Relaxed structures from a DFT study of an O vacancy near the interface of amorphous Al2O3 on amorphous SiO2

They can include metastable forms and reference structures, such as a clean host or a free molecule. Learned potentials proposed many of the starting structures, and made any amorphous part.

A periodic cell (Al104O295Si70), relaxed in HSE06:
469
Lattice="11 11 0 -11 11 0 0 0 24.3453" pbc="T T T"
Al -8.858 8.923 -0.002
Al 2.501 2.858 0.085
Al 5.414 12.038 0.103
Al -5.573 12.058 0.083
Al 2.515 13.853 0.086
O 0.949 2.033 0.245
O 3.865 8.964 0.245
Si -3.937 7.499 0.301
Si 7.022 7.469 0.267
O -7.031 8.933 0.274
O 0.953 13.047 0.259
O 3.036 17.131 0.33
Si -2.181 5.244 0.428
O 3.061 6.081 0.368
O 4.15 13.209 0.449
Si -2.214 16.209 0.397
O -6.865 13.191 0.456
Al -5.098 15.869 0.621
Al 5.934 15.885 0.615
O -8.796 10.611 0.653
Al -0.491 2.918 0.825
O 2.284 10.752 0.761
Al -0.491 13.906 0.844
Al -10.491 11.404 0.868
Al 0.572 11.457 1.009
O -1.321 1.437 1.246
O -3.411 4.42 1.154
O -4.994 6.608 1.209
O 5.993 6.584 1.21
Al -1.154 7.797 1.23
O 8.052 8.354 1.212
O -3.437 15.412 1.151
Al -1.18 18.809 1.157
O -2.914 8.368 1.264
O -1.227 12.394 1.364
O 1.771 8.192 1.55
Al -7.277 10.245 1.561
Al 3.742 10.183 1.606
O -1.5 17.089 1.589
O 1.812 19.149 1.57
O -1.515 6.098 1.665
O 5.146 11.247 1.724
O -5.829 11.253 1.704
O 2.58 3.519 1.75
O 2.588 14.513 1.76
Al 2.364 6.519 1.872
Al 2.392 17.492 1.886
Al 4.174 13.924 2.147
O -5.62 15.13 2.112
O 5.388 15.142 2.097
Al -6.846 13.924 2.154
O -0.123 3.594 2.405
O -0.118 14.628 2.397
O -0.499 8.544 2.624
O -10.482 10.912 2.6
Al 8.543 12.28 2.568
O -0.51 19.537 2.557
O 0.568 10.899 2.707
Al -2.408 12.29 2.667
O 1.18 5.601 2.812
Al 7.411 9.123 2.817
O -3.451 10.878 2.806
O 7.511 10.867 2.765
O 1.189 16.608 2.814
Al 5.382 6.842 2.943
Al -3.565 9.131 2.862
Al 1.231 9.232 2.918
Al -0.697 16.244 2.933
Al 1.212 20.263 2.854
Al -3.9 4.158 2.999
Al -0.694 5.205 2.974
Al -5.595 6.846 2.95
O -5.163 8.508 2.992
O 5.807 8.51 2.951
O -3.872 13.305 3.031
O 7.097 13.299 3.034
Al -3.903 15.159 2.997
Al 1.517 3.743 3.141
O -7.958 9.965 3.146
Al 1.523 14.775 3.132
O 3.62 6.594 3.213
O 3.054 9.896 3.19
Al -5.045 11.9 3.246
Al 5.936 11.89 3.25
O 3.645 17.581 3.208
O -6.584 12.999 3.626
O 4.38 13.002 3.631
O -2.265 15.482 3.646
O -2.272 4.447 3.683
O 1.624 2.065 3.925
O -4.679 5.645 3.932
O -4.674 16.659 3.932
Al 0.292 0.951 4.003
O 9.559 12.397 4.01
O 1.525 13.149 4.041
O -2.601 8.406 4.111
O 8.381 8.409 4.073
Al 0.299 11.92 4.091
O -1.395 12.458 4.105
O -0.801 6.274 4.346
O -0.811 17.295 4.315
Al -0.816 19.026 4.307
O 2.753 4.138 4.386
Al -0.81 8.005 4.36
O 2.749 15.156 4.392
O 0.968 8.575 4.543
O 0.963 19.592 4.48
Al -7.139 10.344 4.657
Al 3.853 10.328 4.688
O -5.441 10.871 4.665
O 5.544 10.869 4.675
Al 3.031 5.812 4.769
Al 3.04 16.828 4.768
Al -7.868 13.392 4.972
Al 3.116 13.403 4.988
Al -1.878 5.201 5.345
Al -1.906 16.215 5.309
Al -1.634 2.374 5.472
O -0.163 3.293 5.457
O -10.764 10.929 5.494
O 3.56 8.847 5.628
O -7.449 8.853 5.583
O 0.21 10.91 5.571
O -8.018 11.574 5.59
O 2.942 11.565 5.584
Al -1.508 13.406 5.607
O 4.395 5.746 5.824
Al -4.796 5.96 5.763
Al -3.125 8.222 5.811
Al 7.891 8.243 5.79
O 4.39 16.75 5.833
Al -4.793 16.971 5.763
Al 1.863 19.376 5.938
O -3.015 6.398 5.998
Al 1.882 8.355 5.988
O -2.688 14.663 6.005
O -2.995 17.418 6.015
O -2.657 3.672 6.065
O 1.992 6.616 6.126
O -3.043 10.038 6.129
O 7.971 10.057 6.101
O 1.977 17.634 6.091
O -4.907 7.748 6.16
O 6.107 7.76 6.154
O -1.176 8.345 6.213
Al -4.501 11.057 6.229
Al 6.505 11.052 6.221
O -1.167 19.366 6.16
Al -1.335 10.408 6.525
Al 9.691 10.426 6.46
Al -9.399 11.18 6.598
Al 1.599 11.158 6.646
O -4.492 12.692 6.625
O 6.557 12.694 6.578
O -0.715 5.486 6.731
O -7.502 14.012 6.666
O 3.495 13.997 6.672
O -0.702 16.436 6.673
O 9.459 12.226 6.782
Al -6.286 8.557 6.864
Al 4.736 8.555 6.891
O -1.607 12.195 6.869
Al -0.053 14.838 6.966
O -4.914 15.628 7.02
O 6.068 15.612 7.019
Al -0.041 3.933 7.05
Al -3.917 14.189 7.149
Al 7.08 14.192 7.158
Al 4.327 4.576 7.263
O -9.309 9.532 7.337
O -5.414 10.018 7.253
O 5.604 10.024 7.267
Al 4.309 15.57 7.264
O 1.707 9.516 7.379
Al -1.186 6.914 7.628
Al -1.215 17.867 7.585
O 1.263 1.475 7.715
O 1.526 4.25 7.697
O 1.504 15.225 7.65
Al 1.832 5.957 7.835
O 1.268 12.449 7.761
Al 1.789 16.939 7.78
Al 2.51 2.832 8.248
O -0.859 10.449 8.249
O 10.127 10.473 8.196
Al -0.499 1.312 8.346
O 3.53 5.883 8.335
Al 2.488 13.83 8.261
O 3.479 16.858 8.322
O -0.893 3.108 8.389
Al -0.507 12.307 8.393
O -0.876 14.103 8.428
O 0.429 17.938 8.434
O 0.461 6.963 8.466
O -2.235 8.113 8.542
O -7.014 8.749 8.499
O 4.011 8.759 8.527
O -2.242 19.114 8.499
O -2.302 5.688 8.737
O -2.284 16.696 8.737
Al -8.576 9.386 9.001
Al 2.445 9.387 9.037
Al -5.297 9.598 8.988
Al 5.715 9.61 9.007
O -3.653 14.32 8.95
O 7.328 14.302 8.957
O -6.753 14.623 8.963
O 4.223 14.609 8.967
Al 8.938 9.699 9.231
Al -2.048 4.046 9.345
Al -2.065 9.693 9.277
O -3.684 10.362 9.341
O 7.326 10.383 9.336
Al -3.268 6.987 9.398
Al -2.025 15.051 9.356
Al -3.251 18 9.408
O -4.795 7.896 9.59
O 6.226 7.916 9.624
O -5.948 11.105 9.709
O 5.06 11.111 9.732
Al -5.179 14.648 9.835
Al 5.796 14.638 9.838
O 1.932 2.731 9.94
O -8.58 10.861 9.952
O 2.434 10.861 9.985
O 1.913 13.733 9.956
Al 3.713 5.339 10.125
Al 3.669 16.325 10.115
O -0.172 1.031 10.18
O 1.76 5.453 10.184
Al 0.683 6.874 10.244
O -0.169 12.017 10.22
O 1.724 16.441 10.19
Al 0.656 17.866 10.213
O 1.899 8.207 10.311
O 1.869 19.204 10.274
O -5.39 16.288 10.393
O 5.578 16.278 10.379
Al -4.341 11.627 10.514
Al 6.668 11.635 10.531
O 9.523 9.866 10.84
Al -9.423 12.239 10.805
Al 1.58 12.24 10.831
O -1.259 4.152 10.891
O -1.494 9.864 10.888
O -2.717 12.214 10.916
O 8.29 12.217 10.932
O -1.24 15.169 10.909
O -3.237 6.718 11.123
O 4.008 6.868 11.116
Al -6.988 10.82 11.093
Al 4.024 10.829 11.122
O -5.082 13.4 11.103
O 5.91 13.402 11.115
O -3.222 17.738 11.137
O 3.974 17.864 11.08
Al -5.173 6.953 11.177
Al 5.862 6.963 11.221
O -0.693 7.242 11.166
Si -1.362 11.413 11.238
Si 9.65 11.411 11.209
O -0.692 18.247 11.177
Al 1.534 3.954 11.281
Al 1.497 14.956 11.292
Si 2.938 7.976 11.621
Si 2.906 18.973 11.587
O 3.336 4.146 11.681
O 3.306 15.148 11.69
O -7.339 9.313 11.843
O 3.69 9.318 11.877
O -5.211 10.907 11.935
O 5.801 10.916 11.957
Si -1.961 7.056 12.126
O -7.922 11.971 12.055
O 3.081 11.978 12.08
Si -1.951 18.073 12.149
O 0.942 2.364 12.185
O 0.933 13.358 12.212
O -3.426 3.977 12.268
O -3.411 14.965 12.258
Si -1.844 4.28 12.392
Si -1.834 15.292 12.407
O 0.922 4.944 12.612
Si -4.563 13.938 12.602
Si 6.421 13.952 12.614
O 0.896 15.939 12.631
O -5.023 7.773 12.717
O 10.191 11.621 12.716
O 1.986 18.365 12.744
O 2.007 7.366 12.768
O 6.014 7.744 12.794
O -0.848 11.637 12.751
O -1.741 5.745 13.039
O -2.449 8.23 13.116
O -1.753 16.756 13.058
O -2.43 19.242 13.153
Si -0.21 2.01 13.309
Si 3.715 4.014 13.275
Si -0.223 13.015 13.335
O -5.686 14.838 13.339
O 5.293 14.854 13.339
Si 3.691 15.024 13.283
O -1.269 3.191 13.403
O -1.267 14.21 13.431
Si -4.921 11.22 13.495
Si 6.081 11.236 13.517
O -4.147 12.659 13.505
O 6.842 12.681 13.525
Si 1.668 5.974 13.565
Si 1.644 16.986 13.562
Si -3.955 8.38 13.743
Si -7.764 12.097 13.687
Si 3.232 12.106 13.713
Si 7.073 8.396 13.809
O 3.098 5.302 14.038
O -7.889 13.679 13.991
O 3.103 13.689 14.015
O 3.073 16.315 14.042
O -4.136 9.976 14.106
O 6.875 10 14.132
O -6.356 11.489 14.182
O 4.642 11.496 14.201
O -8.875 11.2 14.424
O 2.121 11.205 14.446
O 0.177 1.761 14.848
O 0.734 6.41 14.783
O 0.703 17.443 14.768
O 0.164 12.752 14.873
O -4.039 7.614 15.162
O 7.018 7.713 15.275
Si -9.919 11.647 15.578
Si 1.043 11.608 15.585
O 0.195 10.348 16.077
O 0.243 21.406 16.132
Si 0.031 6.49 16.21
Si 0.042 17.505 16.218
O -1.138 5.386 16.41
O -1.165 16.438 16.422
O -0.616 7.953 16.46
O -0.534 18.986 16.519
Si -4.13 7.758 16.756
O 1.806 12.214 16.846
O -9.101 12.317 16.777
Si 6.877 7.808 16.875
O -3.87 9.349 17.104
Si -0.308 9.334 17.23
O 1.167 6.234 17.313
O -5.56 7.206 17.259
O 5.419 7.264 17.311
O 7.139 9.376 17.335
O 1.209 17.182 17.27
Si -0.226 20.371 17.278
O -3.16 6.673 17.454
O -2.874 12.153 17.548
O 8.205 12.135 17.572
O -3.178 17.685 17.554
Si -2.136 5.463 17.689
O 1.743 14.642 17.72
Si -2.127 16.485 17.732
O 1.7 3.693 17.789
O -2.783 3.96 17.864
O -7.769 8.196 17.898
O 3.216 8.298 17.947
Si -3.076 10.525 17.928
O -2.78 14.976 17.922
O -1.577 9.954 17.996
Si 1.915 2.147 18.14
O 9.505 9.941 18.073
Si 8.025 10.548 18.08
Si 1.924 13.114 18.155
Si 1.868 5.207 18.318
O 3.425 5.656 18.325
Si -6.741 7.009 18.305
Si 4.221 7.083 18.347
Si 1.923 16.15 18.255
O 3.485 16.576 18.272
O 0.747 9.075 18.409
O 0.86 20.161 18.439
Si 8.059 13.483 18.531
Si -2.902 13.473 18.561
O 3.386 12.893 18.808
O -7.655 12.963 18.876
O -1.281 5.989 18.966
Si -8.656 8.98 18.981
Si 2.214 8.964 19.018
O -1.202 17.014 18.963
O 0.814 1.496 19.166
O -7.996 10.409 19.25
O 6.582 13.256 19.184
O -3.901 10.607 19.318
O 0.865 12.59 19.288
O 2.696 10.433 19.407
O -4.277 13.234 19.411
O 7.384 10.758 19.564
O -1.731 13.393 19.698
O 1.177 16.196 19.7
O -1.887 2.428 19.788
O 1.093 5.253 19.75
O -6.268 7.182 19.861
O 4.696 7.238 19.9
Si 3.435 11.743 19.948
Si -7.563 11.77 19.969
Si 6.424 11.941 20.135
O 4.94 11.365 20.223
Si -4.53 11.82 20.182
Si -0.268 16.699 20.246
Si -0.375 5.716 20.275
O 2.281 8.013 20.328
O 2.377 19.092 20.335
O -6.081 11.643 20.494
Si 0.838 1.329 20.794
Si 0.959 12.359 20.902
O -1.187 15.65 21.042
O -1.294 4.674 21.097
Si -7.304 7.504 21.078
Si 3.626 7.518 21.099
Si -1.345 14.081 21.124
Si -1.33 3.09 21.17
O -8.602 12.091 21.189
O 2.559 12.288 21.227
O -0.149 6.879 21.342
O -0.069 0.161 21.417
O 0.216 2.673 21.41
O 0.035 17.804 21.35
O 0.303 11.028 21.539
O -3.857 11.707 21.62
O 6.725 12.388 21.629
O 0.107 13.534 21.595
O 3.377 6.241 22.027
O -6.651 8.677 21.981
O 4.23 8.738 21.969
O 3.385 17.236 22.002
O -1.078 19.934 22.064
O -1.11 9.037 22.236
O -2.497 13.812 22.218
O -2.205 2.644 22.445
Si -0.046 7.843 22.606
Si 10.075 10.436 22.59
Si 0.015 18.843 22.561
Si -0.647 10.482 22.73
O 8.617 11.071 22.815
Si -3.083 12.432 22.806
Si 7.785 12.445 22.82
O 1.46 8.369 22.88
O 1.497 19.421 22.866
O -1.83 11.473 23.131
O 2.562 4.008 23.186
O 2.564 15.019 23.199
Si 3.488 5.312 23.349
Si 4.886 9.242 23.322
Si -6.037 9.252 23.324
O -5.939 10.824 23.315
O 5.12 10.803 23.313
Si 3.492 16.322 23.337
O -5.953 15.853 23.52
O 5.052 15.884 23.529
O 6.256 8.404 23.598
O -4.639 8.487 23.631
O -3.073 6.324 23.905
O -3.087 17.305 23.878
O -0.551 7.318 24.048
O -0.513 18.345 24.003
O -0.212 21.361 24.041
O -4.01 12.692 24.093
O -1.107 4.234 24.228
O 0.106 10.223 24.181
O 6.984 12.704 24.193
O -1.182 15.146 24.201
Al 1.942 9.125 24.342
